Relaxed structures: Fm-3m Al(100) on I4/m Ti5Se4(110)

12 cells of Al(100) on 4 of Ti5Se4(110), with [011] along [1-13]; the film is strained by +2.0% and −1.7% in the plane and +0.0% along its normal. The learned potential PET-MAD placed the film on the substrate, for up to three pairs of terminations. DFT then relaxed up to 6 Å on each side of the interface, with the rest of the substrate held and the rest of the film rigid, and the same atoms of each slab alone.

The interface (Al72Se32Ti40), relaxed in r2SCAN+rVV10:
144
Lattice="5.227 6.8293 0 -8.7117 6.8293 0 0 0 38.4" pbc="T T F"
Se -0.001 1.457 7.336
Se -5.228 8.286 7.336
Se -1.743 8.286 7.336
Se 1.741 8.286 7.336
Ti -6.971 6.421 7.641
Ti -3.487 6.422 7.641
Ti -0.002 6.422 7.641
Ti 3.483 6.422 7.641
Se -5.228 4.587 8.083
Se -1.743 4.587 8.083
Se 1.742 4.587 8.083
Se -3.485 11.416 8.083
Ti -1.743 2.245 9.108
Ti -6.97 9.075 9.108
Ti -3.485 9.075 9.108
Ti 0 9.075 9.108
Ti 0.001 0.012 9.613
Ti -5.226 6.841 9.613
Ti -1.741 6.841 9.613
Ti 1.743 6.841 9.613
Ti -3.485 4.64 10.018
Ti 0 4.64 10.018
Ti 3.484 4.64 10.018
Ti -1.743 11.469 10.018
Se -0.001 2.273 11.038
Se -5.228 9.102 11.038
Se -1.744 9.102 11.038
Se 1.741 9.102 11.038
Se -5.227 5.36 11.826
Se -1.742 5.36 11.826
Se 1.742 5.36 11.826
Ti -6.969 7.276 11.772
Ti -3.485 7.276 11.772
Ti 0 7.276 11.772
Ti 3.485 7.276 11.772
Se -3.485 12.189 11.826
Se -1.733 1.468 14.136
Se -6.965 8.293 14.143
Se -3.481 8.308 14.143
Se 0.01 8.315 14.136
Ti -5.212 6.395 14.185
Ti -1.722 6.403 14.189
Ti 1.742 6.386 14.188
Ti -3.488 13.214 14.193
Se -3.47 4.596 14.904
Se -0.007 4.577 14.899
Se 3.484 4.567 14.896
Se -1.725 11.417 14.901
Ti 1.761 9.04 15.93
Ti 0.001 2.187 15.963
Ti -5.247 9.012 15.979
Ti -1.752 9.036 15.954
Ti -6.971 6.843 16.393
Ti -0.004 6.846 16.383
Ti 3.484 6.826 16.38
Ti -3.472 6.862 16.393
Ti -1.729 4.617 16.816
Ti 1.733 4.569 16.786
Ti -5.197 4.659 16.806
Ti -3.467 11.442 16.788
Se 0.024 9.112 17.81
Se -1.736 2.22 17.853
Se -7.002 9.03 17.886
Se -3.494 9.081 17.861
Se 3.464 5.308 18.524
Se -3.452 5.438 18.584
Se -0.017 5.379 18.574
Ti 1.744 7.288 18.625
Se -1.722 12.214 18.556
Ti -1.664 7.424 18.809
Ti -0.082 0.42 18.863
Ti -5.224 7.365 18.914
Al -0.571 2.273 21.015
Al 0.581 8.369 20.956
Al -5.426 9.598 20.991
Al -1.593 10.056 21.024
Al -2.884 3.794 21.105
Al 1.164 4.547 21.093
Al 2.909 6.891 21.074
Al -7.141 7.386 21.101
Al -3.315 7.851 21.057
Al -3.637 11.971 21.076
Al -5.037 5.621 21.151
Al -1.16 6.165 21.198
Al -0.868 4.175 23.05
Al 3.085 4.805 23.009
Al -3.504 9.882 23.018
Al 0.396 10.401 23.014
Al -1.746 12.166 23.048
Al 1.335 2.522 23.054
Al -3.079 5.88 23.079
Al 0.881 6.495 23.058
Al 4.822 7.094 23.099
Al -5.219 7.633 23.118
Al -1.328 8.176 23.1
Al 2.615 8.753 23.077
Al -2.836 3.917 25.04
Al 1.089 4.485 25.023
Al -5.012 5.6 25.041
Al -1.081 6.172 25.042
Al -5.447 9.636 25.05
Al -1.531 10.188 25.037
Al -3.707 11.876 25.029
Al -0.659 2.228 25.063
Al 2.834 6.748 25.05
Al -7.179 7.339 25.074
Al -3.264 7.908 25.069
Al 0.651 8.483 25.051
Al 1.305 2.494 27.093
Al -0.873 4.202 27.093
Al 3.047 4.771 27.093
Al -3.051 5.909 27.093
Al 0.869 6.478 27.093
Al 4.789 7.047 27.093
Al -5.229 7.616 27.093
Al -1.309 8.185 27.093
Al 2.612 8.755 27.093
Al -3.487 9.893 27.093
Al 0.434 10.462 27.093
Al -1.744 12.169 27.093
Al -0.653 2.211 29.103
Al -2.831 3.919 29.103
Al 1.089 4.488 29.103
Al -5.009 5.626 29.103
Al -1.089 6.195 29.103
Al 2.831 6.764 29.103
Al -7.187 7.333 29.103
Al -3.267 7.902 29.103
Al 0.653 8.471 29.103
Al -5.445 9.61 29.103
Al -1.525 10.179 29.103
Al -3.702 11.886 29.103
Al 1.307 2.495 31.131
Al -0.871 4.202 31.131
Al 3.049 4.771 31.131
Al -3.049 5.909 31.131
Al 0.871 6.478 31.131
Al 4.792 7.047 31.131
Al -5.227 7.616 31.131
Al -1.307 8.185 31.131
Al 2.614 8.755 31.131
Al -3.485 9.893 31.131
Al 0.436 10.462 31.131
Al -1.742 12.169 31.131

The strained slab of Fm-3m Al(100) alone (Al72), relaxed in r2SCAN+rVV10:
72
Lattice="5.227 6.8293 0 -8.7117 6.8293 0 0 0 24" pbc="T T F"
Al -0.65 2.215 6.98
Al -2.828 3.922 6.98
Al 1.092 4.491 6.98
Al -5.006 5.629 6.98
Al -1.085 6.198 6.98
Al 2.835 6.767 6.98
Al -7.184 7.337 6.98
Al -3.263 7.906 6.98
Al 0.657 8.475 6.98
Al -5.441 9.613 6.98
Al -1.521 10.182 6.98
Al -3.699 11.889 6.98
Al 1.31 2.499 8.978
Al -0.868 4.206 8.978
Al 3.052 4.776 8.978
Al -3.046 5.914 8.978
Al 0.874 6.483 8.978
Al 4.795 7.052 8.978
Al -5.224 7.621 8.978
Al -1.304 8.19 8.978
Al 2.617 8.759 8.978
Al -3.481 9.897 8.978
Al 0.439 10.466 8.978
Al -1.739 12.174 8.978
Al -0.65 2.215 10.953
Al -2.828 3.922 10.953
Al 1.092 4.491 10.953
Al -5.006 5.629 10.953
Al -1.086 6.198 10.953
Al 2.834 6.767 10.953
Al -7.184 7.336 10.953
Al -3.264 7.906 10.953
Al 0.656 8.475 10.953
Al -5.442 9.613 10.953
Al -1.522 10.182 10.953
Al -3.699 11.889 10.953
Al 1.309 2.499 13.008
Al -0.869 4.206 13.008
Al 3.052 4.775 13.008
Al -3.047 5.913 13.008
Al 0.874 6.482 13.008
Al 4.794 7.052 13.008
Al -5.224 7.621 13.008
Al -1.304 8.19 13.008
Al 2.616 8.759 13.008
Al -3.482 9.897 13.008
Al 0.438 10.466 13.008
Al -1.74 12.174 13.008
Al -0.649 2.216 15.018
Al -2.827 3.923 15.018
Al 1.094 4.492 15.018
Al -5.005 5.63 15.018
Al -1.084 6.199 15.018
Al 2.836 6.768 15.018
Al -7.183 7.337 15.018
Al -3.262 7.907 15.018
Al 0.658 8.476 15.018
Al -5.44 9.614 15.018
Al -1.52 10.183 15.018
Al -3.698 11.89 15.018
Al 1.312 2.499 17.046
Al -0.866 4.206 17.046
Al 3.054 4.775 17.046
Al -3.044 5.913 17.046
Al 0.876 6.482 17.046
Al 4.796 7.052 17.046
Al -5.222 7.621 17.046
Al -1.302 8.19 17.046
Al 2.618 8.759 17.046
Al -3.48 9.897 17.046
Al 0.44 10.466 17.046
Al -1.738 12.174 17.046
